FeCuSb2O6 (R3)

FeCuSb2O6 was built from FeCuBi2O6 (R3; itself a constructed crystal) by replacing Bi by Sb.

VASP relaxed the cell in PBEsol, with PBE PAW potentials (O, Fe, Cu, Sb), a 520 eV cutoff, Gaussian smearing of 0.1 eV. That geometry also served for r2SCAN (VASP). A copy was also relaxed with the machine-learned potential PET-OMat-S.

Computing times, on virtual CPUs of a shared Intel Xeon server
Method | k-points | One run
PBEsol (VASP) | 8×8×8 | 3.7 min on 6 CPUs
r2SCAN (VASP) | 8×8×8 | 11 min on 12 CPUs
HLE17 (VASP) | 8×8×8 | 41 min on 12 CPUs
HSE06 (VASP) | 4×4×4 | 52 min on 16 CPUs
PET-OMat-S | n/a | under 1 s on 1 CPU
One run is the wall time to compute the 10-atom cell from scratch, at fixed geometry with those k-points, plus any analysis of its bands, orbitals and charges, which differs between methods.

An atom moved by 0.9 Å as the cell relaxed, so its bonds may not be those that it was built with. The cell's proportions changed by 30% as it relaxed. Spin-orbit coupling is left out of the properties listed below, though the crystal holds Sb. The spins were started parallel, and another order may lie lower. A review of the runs doubts the band gap and spin moment per atom from HLE17 (VASP), as the run may have ended in a false, metastable or unconverged electronic or spin state.

Trigonal, R3 (No. 146, hexagonal axes), with a = 5.258 Å, c = 16.501 Å
O 9b (0.0300, 0.3307, 0.1307), 9b (0.3277, 0.3445, 0.2652)
Fe 3a (0, 0, 0.1963)
Cu 3a (0, 0, 0.7843)
Sb 3a (0, 0, 0.9936), 3a (0, 0, 0.5281)

At 0 K, PET-OMat-S finds no imaginary vibration in a supercell of 80 atoms.

Property | Method and value
Band gap (eV) | PBEsol gives 0.00, r2SCAN gives 0.24
Formation energy (eV/atom) | PBEsol gives −1.172
Spin moment per atom (μB) | PBEsol gives 0.50, r2SCAN gives 0.50
Volume per atom (Å³) | PBEsol gives 13.17, PET-OMat-S gives 14.06

It has no band gap in PBEsol, and the states at the Fermi level are mainly Fe d and Cu d. HLE17 in the program VASP disagrees on the spin moment per atom, giving 0.18 μB. PBEsol+DMFT in the program w2dynamics has no result, as it moved more charge than its fixed density allows.